Relaxed point defects in SnS2 (P63mc)

Each is one defect in a periodic cell, named by the atoms that it adds and removes. Nearby atoms may have rearranged, and its site needn't be the most stable one. Unless it was free, the lattice is the bulk crystal's, which may come from another functional.

Co in place of one Sn atom (CoS36Sn17, charge +3), relaxed in HSE06:
54
Lattice="10.9826 0 0 5.4913 9.5112 0 0 0 11.9437" pbc="T T T"
Sn 5.476 5.401 0.002
S 10.959 0.559 0.649
S 9.4 3.179 0.923
S 12.546 3.195 0.933
S 3.546 0.275 1.18
S 7.394 0.271 1.198
S 5.479 3.25 1.306
S 10.971 6.575 1.333
S 7.337 6.463 1.449
S 14.625 6.466 1.459
S 5.554 5.185 4.443
S 11.027 8.247 4.643
S 14.675 8.344 4.643
S 7.391 8.332 4.65
S 3.614 1.945 4.762
S 7.455 1.952 4.768
S 9.321 4.928 4.899
S 12.736 4.949 4.871
S 11.028 2.043 5.039
Sn 3.854 4.148 5.916
Sn 7.219 4.135 5.968
Sn 5.531 7.263 6.01
Sn 5.528 0.862 6.091
Sn 9.194 7.2 6.092
Sn 12.851 7.212 6.084
Sn 1.868 0.777 6.282
Sn 9.192 0.786 6.28
Sn 11.04 4.021 6.595
S 5.506 3.062 7.477
S 3.723 6.134 7.455
S 7.32 6.143 7.474
S 5.525 9.174 7.641
S 9.252 9.274 7.581
S 12.786 9.279 7.575
S 11.013 6.241 7.678
S 1.921 2.7 8.104
S 9.12 2.711 8.091
S 1.617 1.717 9.906
S 9.338 1.723 9.904
S 5.479 1.21 10.311
S 10.971 4.494 10.323
S 3.696 4.505 10.383
S 7.243 4.498 10.385
S 5.473 7.438 10.446
S 9.072 7.596 10.41
S 12.857 7.598 10.413
Co 10.97 2.53 11.326
Sn 3.632 2.369 11.666
Sn 7.317 2.366 11.675
Sn 9.167 5.454 11.815
Sn 12.767 5.46 11.823
Sn 10.962 8.658 11.826
Sn 7.272 8.438 11.924
Sn 14.652 8.445 11.931

Co in place of one Sn atom (CoS36Sn17, charge +2, atomic moments summing to 1.1 μB), loosely relaxed in HSE06:
54
Lattice="10.9826 0 0 5.4913 9.5112 0 0 0 11.9437" pbc="T T T"
Sn 5.474 5.277 0.062
S 12.669 3.094 1.264
S 10.88 6.289 1.331
S 7.396 6.381 1.322
S 9.062 9.451 1.342
S 5.524 3.135 1.458
S 14.62 6.393 1.456
S 12.68 9.434 1.474
S 10.501 0.698 1.625
S 9.509 2.412 1.619
S 3.686 2.13 4.549
S 7.381 2.132 4.54
S 5.532 5.311 4.542
S 7.35 8.487 4.546
S 11.008 8.469 4.542
S 14.688 8.503 4.537
S 11.035 2.149 4.607
S 9.197 5.299 4.553
S 12.837 5.309 4.558
Sn 1.858 1.071 6.024
Sn 5.519 1.071 5.97
Sn 9.186 1.077 6.024
Sn 3.687 4.244 5.986
Sn 7.356 4.244 5.981
Sn 11.009 4.246 6.032
Sn 5.521 7.423 5.98
Sn 9.169 7.411 5.98
Sn 12.841 7.421 5.978
S 3.687 0.005 7.435
S 7.333 0.01 7.429
S 5.52 3.175 7.416
S 7.335 6.35 7.431
S 3.681 6.362 7.417
S 10.999 6.36 7.444
S 1.867 3.186 7.456
S 9.154 3.184 7.454
S 5.507 9.506 7.452
S 9.214 7.438 10.201
S 12.779 7.367 10.449
S 5.45 1.043 10.452
S 3.698 4.242 10.491
S 1.615 1.116 10.634
S 9.257 1.11 10.599
S 10.925 4.008 10.611
S 7.362 4.15 10.58
S 5.452 7.466 10.582
Sn 9.169 5.448 11.649
Sn 7.474 8.383 11.664
Sn 7.278 1.989 11.928
Sn 3.641 2.128 11.925
Co 11.005 2.127 11.862
Sn 12.813 5.259 11.911
Sn 10.969 8.448 11.886
Sn 14.514 8.474 11.926

Co in place of one Sn atom (CoS36Sn17, charge +1), relaxed in HSE06:
54
Lattice="10.9826 0 0 5.4913 9.5112 0 0 0 11.9437" pbc="T T T"
Sn 7.322 1.997 0.023
Sn 14.544 8.509 0.025
Sn 5.489 5.282 0.054
S 12.66 3.085 1.285
S 10.882 6.288 1.344
S 7.421 6.398 1.276
S 9.062 9.452 1.349
S 5.528 3.144 1.453
S 14.635 6.388 1.45
S 12.66 9.424 1.504
S 10.504 0.676 1.613
S 9.492 2.418 1.608
S 3.685 2.129 4.54
S 7.366 2.126 4.541
S 5.522 5.307 4.536
S 9.188 5.293 4.55
S 12.834 5.307 4.543
S 7.342 8.487 4.546
S 11.003 8.468 4.539
S 14.673 8.493 4.542
S 11.027 2.148 4.599
Sn 1.854 1.077 6.015
Sn 5.512 1.073 5.97
Sn 9.175 1.072 6.017
Sn 3.676 4.24 5.976
Sn 7.343 4.238 5.977
Sn 11.01 4.244 6.021
Sn 5.51 7.416 5.976
Sn 9.166 7.408 5.975
Sn 12.835 7.411 5.975
S 3.677 0.007 7.424
S 7.322 0.001 7.425
S 5.503 3.178 7.415
S 9.152 3.184 7.443
S 7.329 6.347 7.422
S 3.675 6.35 7.416
S 10.994 6.353 7.431
S 5.504 9.507 7.443
S 1.86 3.186 7.458
S 9.233 7.444 10.21
S 5.47 1.052 10.494
S 3.704 4.248 10.497
S 12.801 7.376 10.493
S 9.286 1.128 10.622
S 1.618 1.151 10.607
S 10.955 3.99 10.599
S 7.36 4.145 10.575
S 5.444 7.463 10.577
Sn 9.213 5.418 11.615
Sn 7.47 8.438 11.622
Sn 3.61 2.129 11.929
Co 10.996 2.122 11.914
Sn 12.8 5.23 11.92
Sn 10.974 8.447 11.909

Co in place of one Sn atom (CoS36Sn17, atomic moments summing to 0.6 μB), loosely relaxed in HSE06:
54
Lattice="10.9826 0 0 5.4913 9.5112 0 0 0 11.9437" pbc="T T T"
Sn 7.329 2.116 0.003
Sn 14.647 8.459 0.006
S 10.973 0.195 1.278
S 9.314 3.07 1.276
S 12.664 3.089 1.269
S 3.662 0.009 1.428
S 5.489 3.179 1.438
S 3.664 6.341 1.438
S 7.333 6.349 1.425
S 10.988 6.348 1.426
S 12.8 9.508 1.437
S 3.668 2.125 4.535
S 7.339 2.124 4.539
S 10.992 2.122 4.525
S 5.504 5.291 4.542
S 9.163 5.288 4.542
S 12.824 5.288 4.541
S 7.33 8.462 4.536
S 10.993 8.46 4.545
S 14.659 8.465 4.538
Sn 1.831 1.059 5.974
Sn 5.496 1.06 5.977
Sn 9.158 1.059 5.979
Sn 3.664 4.228 5.981
Sn 7.325 4.227 5.985
Sn 10.985 4.225 5.982
Sn 5.494 7.4 5.981
Sn 9.151 7.397 5.984
Sn 12.82 7.399 5.982
S 5.485 3.161 7.421
S 9.151 3.16 7.429
S 12.805 3.159 7.426
S 7.315 6.336 7.426
S 10.978 6.331 7.423
S 14.637 6.336 7.422
S 9.143 9.51 7.419
S 12.811 9.508 7.419
S 16.47 9.51 7.424
S 5.49 1.05 10.492
S 3.674 4.236 10.484
S 7.304 4.221 10.487
S 5.476 7.378 10.49
S 9.136 7.385 10.5
S 12.807 7.397 10.494
S 9.316 1.148 10.669
S 1.651 1.161 10.658
S 10.99 4.018 10.656
Sn 3.65 2.121 11.923
Co 10.978 2.111 11.927
Sn 5.496 5.286 11.934
Sn 9.156 5.261 11.932
Sn 12.815 5.278 11.926
Sn 7.299 8.469 11.933
Sn 10.972 8.452 11.934

Co in place of one Sn atom (CoS36Sn17, charge -1), relaxed in HSE06:
54
Lattice="10.9826 0 0 5.4913 9.5112 0 0 0 11.9437" pbc="T T T"
Sn 3.601 2.112 0
Sn 7.375 2.109 0.01
Co 10.981 2.113 0.004
Sn 9.183 5.229 0.001
Sn 7.287 8.514 0.008
Sn 10.977 8.452 0.014
Sn 14.668 8.508 0.014
S 10.978 0.21 1.334
S 9.325 3.068 1.327
S 12.649 3.077 1.326
S 5.496 3.177 1.427
S 7.333 6.353 1.419
S 10.991 6.354 1.45
S 14.647 6.351 1.427
S 3.675 0.007 1.453
S 7.312 -0.001 1.457
S 3.671 2.122 4.522
S 7.336 2.121 4.524
S 10.995 2.122 4.527
S 5.504 5.292 4.525
S 9.165 5.292 4.525
S 12.825 5.291 4.523
S 7.333 8.461 4.523
S 10.995 8.459 4.531
S 14.657 8.462 4.523
Sn 1.831 1.057 5.966
Sn 5.494 1.058 5.966
Sn 9.159 1.057 5.967
Sn 3.662 4.228 5.964
Sn 7.326 4.228 5.965
Sn 10.986 4.226 5.969
Sn 5.495 7.4 5.965
Sn 9.153 7.397 5.971
Sn 12.819 7.396 5.97
S 1.827 3.163 7.409
S 5.484 3.163 7.406
S 9.143 3.163 7.41
S 7.314 6.335 7.41
S 10.976 6.331 7.413
S 14.638 6.334 7.409
S 5.485 9.501 7.411
S 9.143 9.506 7.41
S 12.809 9.505 7.41
S 5.48 1.05 10.523
S 3.662 4.224 10.5
S 7.306 4.218 10.503
S 5.478 7.389 10.506
S 9.136 7.389 10.532
S 12.807 7.389 10.527
S 9.311 1.15 10.628
S 1.653 1.158 10.622
S 10.982 4.018 10.621
Sn 12.782 5.233 11.942
Sn 5.492 5.288 11.935
